Relaxed structures from a DFT study of these cases:
- a regular C-C bond with added F near the interface of SiO2 on the polar faces of 4H-SiC (model 4)
- a regular C-C bond near the interface of SiO2 on the polar faces of 4H-SiC (model 4)

They can include metastable forms and reference structures, such as a clean host or a free molecule. Learned potentials proposed many of the starting structures, and made any amorphous part.

A periodic cell (C92FH8O62Si118, net moment 1 μB), relaxed in r2SCAN:
281
Lattice="11.0972 0 0 -0.4268 11.089 0 -0.2095 -0.4619 25.8273" pbc="T T T"
C 8.882 4.116 0.647
C 10.211 9.21 0.555
C 1.642 0.389 0.71
C 9.735 1.119 0.718
C 6.71 1.914 0.688
C 0.759 3.325 0.71
C 7.173 9.961 0.682
C 4.178 10.662 0.741
C 3.766 2.571 0.828
C 5.918 4.712 0.81
C 2.943 5.53 0.777
C -0.047 6.275 0.76
C 8.043 7.028 0.79
C 5.068 7.733 0.825
C 2.18 8.556 0.764
Si 6.312 0.149 1.255
Si 0.348 1.604 1.343
Si 8.448 2.368 1.298
Si 10.591 4.565 1.341
Si 1.676 6.784 1.303
Si 9.766 7.516 1.308
Si 0.801 9.743 1.309
Si 8.917 10.455 1.256
Si 3.346 0.838 1.374
Si 2.476 3.813 1.354
Si 7.625 5.301 1.372
Si 4.641 6.003 1.361
Si 6.768 8.235 1.38
Si 5.442 3.053 1.515
Si 3.839 8.967 1.513
C 6.346 0.126 3.196
C 0.36 1.595 3.233
C 8.468 2.346 3.212
C 10.6 4.555 3.236
C 1.659 6.787 3.219
C 9.761 7.521 3.217
C 0.792 9.722 3.214
C 8.909 10.458 3.182
C 3.351 0.843 3.264
C 5.474 3.057 3.349
C 2.487 3.81 3.254
C 7.622 5.291 3.262
C 4.652 6.015 3.264
C 6.773 8.254 3.265
C 3.807 8.983 3.347
Si 9.747 1.101 3.839
Si -0.057 6.288 3.846
Si 10.18 9.236 3.848
Si 7.199 9.983 3.846
Si 1.639 0.359 3.864
Si 6.777 1.83 3.884
Si 3.756 2.571 3.908
Si 0.779 3.322 3.867
Si 8.9 4.059 3.872
Si 5.922 4.796 3.909
Si 2.928 5.539 3.863
Si 8.058 7.022 3.872
Si 5.082 7.74 3.913
Si 2.072 8.495 3.881
Si 4.226 10.723 3.893
C 9.747 1.101 5.74
C -0.063 6.281 5.741
C 10.178 9.24 5.742
C 7.196 9.982 5.747
C 1.64 0.362 5.754
C 6.775 1.835 5.774
C 3.77 2.575 5.782
C 0.781 3.318 5.753
C 8.901 4.054 5.761
C 5.921 4.797 5.785
C 2.925 5.54 5.751
C 8.051 7.017 5.761
C 5.07 7.752 5.786
C 2.067 8.499 5.764
C 4.218 10.721 5.775
Si 8.05 0.607 6.402
Si 5.065 1.349 6.411
Si 2.06 2.092 6.393
Si 10.176 2.821 6.394
Si 7.2 3.561 6.409
Si 4.205 4.305 6.39
Si 1.214 5.045 6.374
Si 9.329 5.781 6.385
Si 6.344 6.521 6.409
Si 3.353 7.263 6.391
Si 0.358 8.006 6.385
Si 8.471 8.747 6.383
Si 5.495 9.485 6.404
Si 2.503 10.226 6.39
Si 10.601 10.964 6.381
C -0.068 -0.118 8.276
C 8.046 0.608 8.302
C 5.065 1.345 8.306
C 2.064 2.101 8.279
C 10.175 2.82 8.3
C 7.2 3.562 8.308
C 4.209 4.3 8.271
C 1.215 5.044 8.261
C 9.322 5.779 8.279
C 6.33 6.521 8.294
C 3.352 7.262 8.278
C 0.356 8.007 8.281
C 8.465 8.746 8.279
C 5.492 9.485 8.307
C 2.503 10.227 8.283
Si 1.646 0.379 8.891
Si 9.745 1.095 8.938
Si 6.771 1.84 8.941
Si 3.778 2.58 8.896
Si 0.784 3.332 8.914
Si 8.909 4.059 8.936
Si 5.908 4.791 8.912
Si 2.927 5.527 8.881
Si -0.064 6.269 8.889
Si 8.035 7.014 8.895
Si 5.053 7.76 8.922
Si 2.075 8.497 8.895
Si 10.171 9.25 8.895
Si 7.2 9.978 8.938
Si 4.206 10.709 8.938
C 2.93 5.514 10.749
C 1.648 0.39 10.762
C 9.735 1.092 10.846
C 6.769 1.842 10.84
C 3.78 2.574 10.768
C 0.781 3.339 10.812
C 8.912 4.063 10.843
C 5.9 4.786 10.797
C -0.06 6.268 10.764
C 8.027 7.012 10.766
C 5.048 7.764 10.819
C 2.074 8.492 10.774
C 10.174 9.254 10.775
C 7.198 9.98 10.844
C 4.203 10.704 10.849
Si 9.752 7.51 11.335
Si 3.35 0.875 11.429
Si 0.353 1.607 11.412
Si 5.462 3.06 11.441
Si 2.511 3.79 11.411
Si 7.602 5.286 11.423
Si 4.616 6.026 11.402
Si 1.658 6.746 11.361
Si 6.767 8.251 11.436
Si 0.8 9.75 11.357
Si 6.342 0.12 11.485
Si 8.472 2.346 11.494
Si 10.618 4.58 11.5
Si 3.751 8.975 11.486
Si 8.905 10.446 11.519
C 1.697 6.688 13.205
C 9.746 7.506 13.153
C 0.843 9.795 13.195
C 0.334 1.612 13.266
C 2.645 3.649 13.334
C 7.56 5.271 13.307
C 4.595 6.031 13.275
C 6.773 8.245 13.329
C 6.337 0.124 13.391
C 3.388 1.052 13.378
C 8.444 2.361 13.417
C 5.277 3.005 13.383
C 10.651 4.6 13.511
C 3.73 8.983 13.47
C 3.768 2.574 13.62
C 8.911 10.416 13.551
Si 8.093 7.013 13.83
Si 1.637 0.414 13.868
Si 5.8 4.773 13.911
Si 2.934 5.452 13.893
Si 0 6.474 13.946
Si 5.084 7.709 13.942
Si 1.895 8.422 13.937
Si 10.345 9.104 13.947
Si 9.762 1.114 14.008
Si 6.714 1.864 14.027
Si 0.862 3.271 13.978
Si 8.858 4.111 14.034
Si 4.178 10.765 13.972
Si 7.129 9.939 14.068
C 0.376 8.014 15.159
O 8.424 6.981 15.443
O 1.398 0.374 15.503
O 5.648 4.904 15.538
O 2.809 5.434 15.523
O 10.018 1.236 15.637
O 0.881 2.995 15.614
O 5.363 7.507 15.556
O 4.218 10.697 15.639
O 6.912 1.927 15.654
O 8.599 4.352 15.659
O 6.739 9.873 15.697
Si 0.444 1.523 16.186
H 0.379 8.073 16.241
H 3.68 0.747 16.466
Si 8.446 5.749 16.504
Si 5.599 6.21 16.521
Si 5.445 10.224 16.638
F 3.33 1.478 16.948
Si 2.89 5.494 17.136
Si 6.735 1.872 17.261
O 7.034 6.029 17.309
O 9.774 5.753 17.413
O 1.433 6.105 17.538
O 4.292 6.282 17.48
O 6.208 0.388 17.585
O 5.61 2.947 17.65
O 0.503 1.451 17.77
O 4.854 9.2 17.764
O 3.195 4.128 17.943
O 8.054 1.987 18.213
Si -0.031 6.219 18.246
O -0.355 7.776 18.584
Si 4.48 3.456 18.683
Si 0.232 0.887 19.249
O 10.49 10.393 19.177
Si 4.577 9.621 19.325
O 3.942 -0.259 19.469
O 3.804 2.315 19.559
O 0.04 5.249 19.562
Si -0.019 8.961 19.634
O 5.368 4.365 19.723
Si 8.501 1.972 19.79
O 1.584 9.018 19.765
O 10.122 1.792 19.861
O 5.972 9.983 19.997
O 1.6 0.964 20.111
Si 3.218 0.984 20.197
O 2.246 6.476 20.235
O 4.027 8.368 20.199
O 7.901 3.38 20.372
Si 2.526 8.027 20.631
O 7.948 0.762 20.735
Si 1.085 5.458 20.763
Si 6.428 3.896 20.867
O 8.263 9.277 20.943
O -0.512 8.485 21.105
Si 7.069 10.343 21.085
O 1.814 4.157 21.404
O 5.808 2.596 21.602
O 8.578 6.748 21.73
O 3.647 1.064 21.774
Si 9.158 8.258 21.806
O 6.551 5.131 21.903
O 0.397 6.175 22.043
O 2.145 8.214 22.211
Si 4.572 2.153 22.521
O 6.548 10.069 22.601
Si 7.497 6.105 22.761
Si 2.448 4.371 22.901
O 3.785 3.503 22.959
Si 1.393 7.023 23.036
O 2.619 5.952 23.304
O 6.64 7.377 23.385
O 9.184 8.561 23.412
Si 6.248 8.945 23.735
O 5.205 1.535 23.89
O 8.251 5.181 23.903
O 7.653 2.551 24.049
O 4.64 9.029 23.951
O 2.968 -0.348 24.144
O 1 1.433 24.109
O 10.12 3.247 24.094
O 1.469 3.932 24.086
O -0.022 10.061 24.076
O 0.332 7.468 24.18
Si 10.374 8.68 24.517
Si 8.654 3.73 24.581
Si 1.472 0.004 24.68
Si 0.474 2.846 24.691
Si 6.271 2.275 24.86
Si 3.466 9.623 24.876
O 7.038 9.471 25.054
O 5.74 3.836 25.219
O 2.454 8.325 25.202
H 9.531 0.668 25.445
H 2.77 5.078 25.514
H -0.261 5.796 25.493
H 7.795 6.567 25.527
H 3.622 2.121 25.562
H 4.799 7.276 25.559

A periodic cell (C92FH8O62Si118, charge +1), relaxed in r2SCAN:
281
Lattice="11.0972 0 0 -0.4268 11.089 0 -0.2095 -0.4619 25.8273" pbc="T T T"
C 8.883 4.116 0.647
C 10.208 9.209 0.557
C 1.641 0.388 0.71
C 9.735 1.118 0.719
C 6.711 1.913 0.69
C 0.759 3.324 0.713
C 7.172 9.96 0.681
C 4.177 10.661 0.74
C 3.766 2.57 0.829
C 5.919 4.712 0.812
C 2.943 5.529 0.779
C -0.047 6.274 0.764
C 8.043 7.027 0.792
C 5.067 7.732 0.825
C 2.178 8.556 0.764
Si 6.312 0.147 1.254
Si 0.348 1.603 1.344
Si 8.449 2.368 1.299
Si 10.591 4.564 1.342
Si 1.676 6.783 1.304
Si 9.766 7.515 1.31
Si 0.8 9.742 1.31
Si 8.916 10.455 1.256
Si 3.345 0.837 1.373
Si 2.476 3.812 1.354
Si 7.626 5.3 1.373
Si 4.642 6.002 1.361
Si 6.767 8.234 1.38
Si 5.443 3.052 1.516
Si 3.838 8.966 1.512
C 6.347 0.124 3.196
C 0.361 1.595 3.236
C 8.469 2.346 3.214
C 10.601 4.554 3.239
C 1.66 6.786 3.221
C 9.763 7.52 3.22
C 0.793 9.721 3.216
C 8.909 10.458 3.183
C 3.352 0.842 3.266
C 2.488 3.809 3.256
C 7.623 5.29 3.265
C 4.654 6.014 3.265
C 6.774 8.253 3.266
C 3.807 8.982 3.348
C 5.475 3.056 3.351
Si 9.748 1.1 3.838
Si -0.055 6.287 3.846
Si 10.181 9.235 3.847
Si 7.2 9.982 3.844
Si 1.64 0.358 3.863
Si 6.778 1.829 3.882
Si 3.757 2.57 3.908
Si 0.781 3.321 3.867
Si 8.902 4.058 3.872
Si 5.924 4.795 3.909
Si 2.93 5.538 3.862
Si 8.06 7.021 3.871
Si 5.083 7.739 3.911
Si 2.073 8.494 3.88
Si 4.227 10.723 3.891
C 9.75 1.1 5.744
C -0.06 6.28 5.745
C 10.181 9.239 5.745
C 7.199 9.982 5.749
C 1.643 0.361 5.757
C 6.779 1.834 5.776
C 3.773 2.574 5.786
C 0.784 3.317 5.757
C 8.904 4.053 5.765
C 5.924 4.796 5.787
C 2.928 5.54 5.754
C 8.054 7.017 5.764
C 5.072 7.751 5.789
C 2.069 8.498 5.767
C 4.221 10.72 5.777
Si 8.054 0.606 6.4
Si 5.069 1.348 6.408
Si 2.063 2.091 6.391
Si 10.18 2.821 6.394
Si 7.204 3.56 6.407
Si 4.208 4.306 6.387
Si 1.217 5.044 6.374
Si 9.332 5.78 6.384
Si 6.347 6.52 6.406
Si 3.355 7.263 6.389
Si 0.361 8.005 6.383
Si 8.475 8.746 6.381
Si 5.498 9.484 6.401
Si 2.505 10.225 6.387
Si 10.604 10.963 6.379
C -0.064 -0.119 8.28
C 8.051 0.608 8.306
C 5.071 1.345 8.309
C 2.068 2.1 8.283
C 10.181 2.819 8.306
C 7.205 3.562 8.311
C 4.213 4.302 8.272
C 1.219 5.043 8.266
C 9.326 5.778 8.283
C 6.334 6.52 8.297
C 3.354 7.262 8.283
C 0.36 8.007 8.284
C 8.47 8.746 8.283
C 5.496 9.484 8.308
C 2.506 10.227 8.286
Si 1.649 0.378 8.887
Si 9.75 1.094 8.937
Si 6.777 1.841 8.937
Si 3.783 2.582 8.887
Si 0.789 3.332 8.915
Si 8.914 4.058 8.934
Si 5.913 4.791 8.909
Si 2.93 5.525 8.881
Si -0.061 6.268 8.887
Si 8.04 7.013 8.893
Si 5.057 7.759 8.915
Si 2.077 8.497 8.892
Si 10.176 9.249 8.894
Si 7.205 9.977 8.932
Si 4.211 10.707 8.927
C 1.653 0.39 10.765
C 6.778 1.844 10.847
C 3.788 2.578 10.765
C 0.789 3.339 10.823
C 8.919 4.062 10.848
C 5.906 4.785 10.8
C 2.934 5.512 10.756
C -0.056 6.268 10.767
C 8.033 7.012 10.769
C 5.053 7.762 10.82
C 2.076 8.493 10.779
C 10.18 9.254 10.782
C 7.204 9.979 10.847
C 4.208 10.703 10.85
C 9.744 1.09 10.854
Si 9.757 7.509 11.336
Si 3.356 0.883 11.4
Si 0.361 1.607 11.415
Si 5.467 3.062 11.435
Si 2.52 3.787 11.414
Si 7.609 5.286 11.42
Si 4.621 6.025 11.399
Si 1.661 6.746 11.359
Si 6.772 8.248 11.433
Si 0.804 9.752 11.362
Si 6.352 0.122 11.467
Si 8.485 2.345 11.497
Si 10.623 4.582 11.498
Si 3.756 8.967 11.469
Si 8.91 10.445 11.515
C 1.699 6.693 13.206
C 9.751 7.506 13.158
C 0.844 9.803 13.213
C 3.397 1.04 13.33
C 0.348 1.609 13.281
C 2.643 3.658 13.331
C 7.569 5.271 13.306
C 4.6 6.034 13.275
C 6.776 8.242 13.334
C 6.343 0.125 13.393
C 8.465 2.354 13.432
C 5.304 3.012 13.362
C 10.653 4.604 13.513
C 3.735 8.979 13.474
C 8.911 10.412 13.561
C 3.784 2.573 13.767
Si 8.101 7.009 13.834
Si 1.658 0.423 13.86
Si 5.813 4.783 13.904
Si 2.938 5.463 13.893
Si 0.003 6.473 13.948
Si 5.092 7.702 13.946
Si 1.89 8.419 13.941
Si 4.18 10.764 13.852
Si 9.782 1.1 14.022
Si 6.731 1.871 14.02
Si 0.857 3.282 13.982
Si 8.864 4.113 14.038
Si 10.343 9.1 13.954
Si 7.13 9.932 14.052
F 3.78 2.537 15.177
C 0.377 8.013 15.168
O 8.42 6.978 15.449
O 1.579 0.463 15.529
O 5.658 4.906 15.53
O 2.803 5.452 15.519
O 0.86 3.022 15.624
O 5.352 7.509 15.567
O 10.095 1.157 15.652
O 6.91 1.904 15.65
O 8.591 4.346 15.662
O 6.674 9.879 15.687
O 4.169 10.712 15.653
H 3.799 0.006 16.069
Si 0.498 1.532 16.195
H 0.375 8.06 16.25
Si 8.444 5.743 16.509
Si 5.596 6.2 16.524
Si 5.475 10.2 16.708
Si 2.876 5.497 17.133
Si 6.708 1.89 17.25
O 7.03 6.024 17.313
O 9.771 5.738 17.413
O 1.425 6.11 17.538
O 4.29 6.265 17.485
O 6.157 0.406 17.591
O 5.535 2.924 17.6
O 0.612 1.434 17.777
O 4.816 9.197 17.785
O 3.166 4.115 17.923
O 8.016 1.995 18.202
Si -0.039 6.209 18.254
O -0.373 7.766 18.582
Si 4.449 3.453 18.674
Si 0.238 0.873 19.246
O 10.492 10.384 19.15
Si 4.554 9.609 19.37
O 3.91 -0.276 19.473
O 3.754 2.257 19.46
O 0.039 5.233 19.562
Si -0.028 8.95 19.631
O 5.352 4.331 19.711
O 10.112 1.789 19.798
Si 8.491 1.97 19.776
O 1.578 8.996 19.753
O 5.963 9.99 19.989
O 1.578 0.94 20.152
Si 3.195 0.973 20.215
O 2.24 6.46 20.237
O 4.017 8.353 20.228
O 7.899 3.38 20.355
Si 2.506 8.009 20.643
O 7.949 0.756 20.716
Si 1.077 5.443 20.771
Si 6.426 3.889 20.862
O 8.255 9.272 20.934
O 10.576 8.487 21.102
Si 7.067 10.34 21.087
O 1.813 4.145 21.408
O 5.809 2.581 21.58
O 8.57 6.747 21.724
O 3.65 1.086 21.771
Si 9.149 8.255 21.807
O 6.545 5.13 21.884
O 0.385 6.165 22.044
O 2.12 8.209 22.215
Si 4.583 2.164 22.527
O 6.539 10.069 22.595
Si 7.488 6.104 22.756
O 3.809 3.524 22.942
Si 2.454 4.367 22.905
Si 1.376 7.014 23.045
O 2.609 5.95 23.303
O 6.629 7.377 23.372
O 9.177 8.563 23.41
Si 6.239 8.943 23.735
O 5.212 1.54 23.889
O 8.238 5.178 23.896
O 4.631 9.031 23.944
O 7.659 2.55 24.048
O 2.965 -0.343 24.142
O 0.977 1.424 24.108
O 10.127 3.269 24.092
O 1.493 3.909 24.092
O -0.019 10.049 24.073
O 0.315 7.455 24.185
Si 10.366 8.676 24.521
Si 8.655 3.734 24.581
Si 1.466 0 24.68
Si 0.473 2.843 24.694
Si 6.279 2.276 24.866
Si 3.46 9.624 24.875
O 7.032 9.466 25.051
O 5.745 3.835 25.22
O 2.445 8.327 25.199
H 9.532 0.668 25.446
H 2.771 5.077 25.516
H -0.262 5.794 25.496
H 7.796 6.565 25.528
H 3.622 2.12 25.563
H 4.798 7.275 25.559

A periodic cell (C92FH8O62Si118, charge +1), relaxed in HSE06:
281
Lattice="11.0972 0 0 -0.4268 11.089 0 -0.2095 -0.4619 25.8273" pbc="T T T"
C 10.214 9.21 0.567
C 1.642 0.391 0.731
C 9.736 1.123 0.733
C 6.708 1.918 0.704
C 0.759 3.329 0.728
C 8.882 4.122 0.662
C 7.172 9.961 0.679
C 3.767 2.574 0.848
C 5.92 4.714 0.82
C 2.943 5.534 0.797
C -0.043 6.281 0.78
C 8.044 7.03 0.808
C 5.067 7.736 0.844
C 2.182 8.563 0.777
C 4.177 10.665 0.763
Si 6.315 0.151 1.265
Si 8.448 2.373 1.307
Si 1.68 6.791 1.321
Si 9.768 7.52 1.323
Si 0.802 9.744 1.324
Si 8.916 10.456 1.26
Si 3.346 0.84 1.391
Si 0.348 1.607 1.357
Si 2.476 3.817 1.369
Si 10.592 4.57 1.353
Si 7.624 5.304 1.388
Si 4.643 6.004 1.375
Si 6.768 8.24 1.392
Si 5.443 3.057 1.531
Si 3.839 8.971 1.532
C 6.349 0.129 3.204
C 0.363 1.599 3.247
C 8.469 2.35 3.221
C 10.602 4.558 3.248
C 1.662 6.792 3.235
C 9.764 7.524 3.23
C 0.794 9.725 3.229
C 8.909 10.46 3.188
C 3.354 0.847 3.281
C 2.489 3.813 3.269
C 7.623 5.294 3.276
C 4.655 6.018 3.278
C 6.774 8.257 3.276
C 5.476 3.061 3.365
C 3.808 8.987 3.366
Si 9.748 1.103 3.839
Si 7.2 9.986 3.849
Si 1.641 0.363 3.871
Si 6.779 1.833 3.888
Si 3.758 2.574 3.917
Si 0.782 3.325 3.874
Si 8.903 4.062 3.876
Si 5.924 4.799 3.917
Si 2.931 5.543 3.87
Si -0.053 6.292 3.851
Si 8.061 7.026 3.875
Si 5.084 7.743 3.92
Si 2.075 8.5 3.891
Si 10.182 9.24 3.851
Si 4.229 10.728 3.9
C 9.75 1.103 5.741
C -0.058 6.284 5.748
C 10.181 9.244 5.747
C 1.646 0.367 5.764
C 6.778 1.838 5.779
C 3.776 2.579 5.794
C 0.786 3.32 5.763
C 8.905 4.057 5.765
C 5.925 4.802 5.794
C 2.929 5.543 5.762
C 8.055 7.022 5.766
C 5.071 7.756 5.796
C 2.071 8.502 5.776
C 7.196 9.985 5.75
C 4.222 10.726 5.785
Si 8.054 0.609 6.395
Si 5.07 1.353 6.413
Si 2.068 2.096 6.396
Si 10.179 2.823 6.388
Si 7.205 3.565 6.404
Si 4.21 4.309 6.392
Si 1.219 5.047 6.374
Si 9.333 5.785 6.38
Si 6.348 6.528 6.405
Si 3.356 7.264 6.395
Si 0.361 8.01 6.382
Si 8.474 8.753 6.376
Si 5.496 9.489 6.406
Si 2.507 10.229 6.392
Si 10.605 10.968 6.374
C -0.063 -0.114 8.269
C 8.051 0.608 8.292
C 5.073 1.349 8.315
C 2.077 2.105 8.291
C 10.18 2.82 8.295
C 7.207 3.566 8.302
C 4.217 4.304 8.279
C 1.22 5.044 8.265
C 9.328 5.785 8.275
C 6.335 6.532 8.289
C 3.353 7.259 8.29
C 0.36 8.011 8.28
C 8.468 8.755 8.272
C 5.49 9.491 8.315
C 2.507 10.229 8.29
Si 1.648 0.38 8.876
Si 9.747 1.094 8.918
Si 6.786 1.842 8.924
Si 3.795 2.587 8.9
Si 0.785 3.331 8.901
Si 8.915 4.063 8.918
Si 5.922 4.803 8.895
Si 2.929 5.521 8.882
Si -0.059 6.273 8.875
Si 8.041 7.025 8.875
Si 5.055 7.763 8.918
Si 2.077 8.497 8.889
Si 10.173 9.256 8.877
Si 7.201 9.983 8.928
Si 4.206 10.716 8.939
C 8.038 7.032 10.744
C 1.647 0.392 10.753
C 9.737 1.085 10.826
C 6.796 1.843 10.817
C 3.815 2.585 10.802
C 0.777 3.331 10.806
C 8.922 4.069 10.826
C 5.924 4.807 10.775
C 2.931 5.495 10.769
C -0.051 6.272 10.754
C 5.045 7.765 10.82
C 2.076 8.49 10.775
C 10.175 9.263 10.757
C 7.192 9.988 10.837
C 4.195 10.717 10.871
Si 9.76 7.521 11.306
Si 0.797 9.747 11.333
Si 3.333 0.89 11.402
Si 0.342 1.596 11.387
Si 5.539 3.087 11.42
Si 2.499 3.761 11.39
Si 7.628 5.314 11.39
Si 4.625 6.021 11.391
Si 1.664 6.743 11.357
Si 6.767 8.258 11.421
Si 6.345 0.136 11.479
Si 8.497 2.347 11.471
Si 10.618 4.59 11.471
Si 3.751 8.978 11.484
Si 8.899 10.443 11.5
C 9.77 7.524 13.12
C 1.713 6.669 13.206
C 0.826 9.768 13.177
C 0.311 1.586 13.25
C 5.714 3.14 13.302
C 2.523 3.589 13.327
C 7.641 5.349 13.268
C 4.603 6.004 13.267
C 6.768 8.25 13.314
C 6.327 0.162 13.386
C 3.279 1.027 13.35
C 8.542 2.364 13.396
C 10.634 4.634 13.475
C 3.72 8.989 13.463
C 8.897 10.4 13.527
H 4.765 2.893 13.738
Si 8.131 7.056 13.809
Si 1.532 0.347 13.868
C 3.138 2.378 13.877
Si 5.946 4.869 13.881
Si 2.939 5.439 13.909
Si 0.003 6.491 13.925
Si 5.078 7.709 13.929
Si 1.897 8.412 13.928
Si 10.332 9.093 13.931
Si 9.762 1.079 13.988
Si 6.867 1.874 14.017
Si 0.697 3.264 13.974
Si 8.871 4.143 14.005
Si 4.18 10.76 14.007
Si 7.107 9.941 14.06
C 0.373 8.018 15.139
F 3.415 2.461 15.171
O 8.461 7.012 15.419
O 1.422 0.418 15.503
O 5.72 4.939 15.499
O 2.822 5.381 15.521
O 5.351 7.513 15.539
O 10.003 1.148 15.623
O 6.991 1.923 15.644
O 0.747 2.998 15.598
O 8.616 4.387 15.622
O 4.217 10.682 15.633
O 6.724 9.867 15.679
Si 0.392 1.504 16.188
H 0.379 8.064 16.221
Si 8.475 5.779 16.48
Si 5.627 6.224 16.502
Si 5.428 10.221 16.631
Si 2.909 5.48 17.138
Si 6.746 1.857 17.242
O 7.065 6.066 17.282
O 9.806 5.756 17.378
O 1.456 6.095 17.523
O 4.317 6.257 17.454
O 6.238 0.374 17.566
O 5.552 2.889 17.555
O 0.529 1.44 17.761
O 4.853 9.201 17.764
O 3.211 4.104 17.919
O 8.027 2.015 18.227
Si -0.01 6.214 18.236
O -0.335 7.769 18.56
Si 4.497 3.424 18.652
Si 0.237 0.868 19.246
O 10.508 10.378 19.15
Si 4.576 9.602 19.33
O 3.934 -0.287 19.489
O 3.796 2.252 19.459
O 0.051 5.242 19.544
Si -0.015 8.946 19.624
O 5.413 4.307 19.673
O 10.116 1.765 19.833
Si 8.498 1.96 19.797
O 1.584 8.996 19.764
O 5.963 9.971 20.006
O 1.602 0.956 20.105
Si 3.22 0.969 20.198
O 2.244 6.457 20.233
O 4.025 8.34 20.185
O 7.926 3.37 20.393
Si 2.525 8.007 20.629
O 7.938 0.752 20.731
Si 1.077 5.449 20.763
Si 6.45 3.89 20.862
O 8.258 9.282 20.955
O 10.568 8.476 21.082
Si 7.058 10.335 21.096
O 1.793 4.149 21.411
O 5.81 2.603 21.593
O 8.569 6.755 21.741
O 3.648 1.104 21.763
Si 9.153 8.26 21.811
O 6.551 5.143 21.87
O 0.383 6.175 22.029
O 2.141 8.198 22.203
Si 4.579 2.18 22.523
O 6.533 10.061 22.608
Si 7.483 6.108 22.759
O 3.796 3.534 22.934
Si 2.438 4.366 22.902
Si 1.378 7.016 23.026
O 2.592 5.943 23.305
O 6.627 7.377 23.385
O 9.197 8.565 23.413
Si 6.235 8.941 23.746
O 5.203 1.569 23.895
O 8.222 5.178 23.904
O 4.632 9.032 23.976
O 0.962 1.419 24.134
O 7.656 2.553 24.074
O 10.123 3.278 24.114
O 1.493 3.896 24.096
O -0.01 10.051 24.094
O 2.967 -0.34 24.171
O 0.333 7.461 24.179
Si 10.381 8.674 24.525
Si 8.65 3.741 24.594
Si 1.468 0.003 24.702
Si 0.467 2.844 24.707
Si 6.271 2.287 24.879
Si 3.46 9.626 24.9
O 7.027 9.453 25.067
O 5.744 3.84 25.249
O 2.446 8.336 25.235
H 9.536 0.675 25.462
H 2.764 5.08 25.534
H -0.252 5.807 25.513
H 7.797 6.561 25.545
H 3.627 2.121 25.583
H 4.794 7.284 25.58
